Relaxed structures: GaP/Ge on GaAs0.5P0.5(110)

Each layer is strained to the substrate's lattice, and an alloy is one quasirandom cell.

Bulk GaP, strained in its (110) plane (GaP), relaxed in r2SCAN+rVV10:
{"group": "Imm2", "cell": {"a": 3.806, "b": 3.919, "c": 5.543}, "sites": [["Ga", "2b", 0, 0.5, 0.2518], ["P", "2a", 0, 0, 0.4982]]}

A superlattice of the two layers (8 Ga, 16 Ge and 8 P atoms), relaxed in r2SCAN:
32
Lattice="3.9195 0 0 0 5.543 0 0 0 31.3544" pbc="T T T"
P 1.96 4.102 0.975
Ga 0 5.467 0.958
P 0 1.299 2.879
Ga 1.96 2.654 2.854
P 1.96 4.077 4.75
Ga 0 5.442 4.774
P 0 1.308 6.672
Ga 1.96 2.673 6.654
P 1.96 4.079 8.553
Ga 0 5.444 8.571
P 0 1.306 10.475
Ga 1.96 2.671 10.451
P 1.96 4.07 12.347
Ga 0 5.426 12.371
P 0 1.331 14.251
Ga 1.96 2.696 14.268
Ge 0 0.06 16.231
Ge 1.96 4.178 16.194
Ge 0 1.48 18.225
Ge 1.96 2.895 18.256
Ge 0 0.11 20.248
Ge 1.96 4.243 20.276
Ge 0 1.472 22.269
Ge 1.96 2.882 22.292
Ge 0 0.11 24.288
Ge 1.96 4.244 24.311
Ge 0 1.472 26.304
Ge 1.96 2.882 26.333
Ge 0 0.124 28.325
Ge 1.96 4.251 28.355
Ge 1.96 2.832 30.35
Ge 0 1.407 30.386
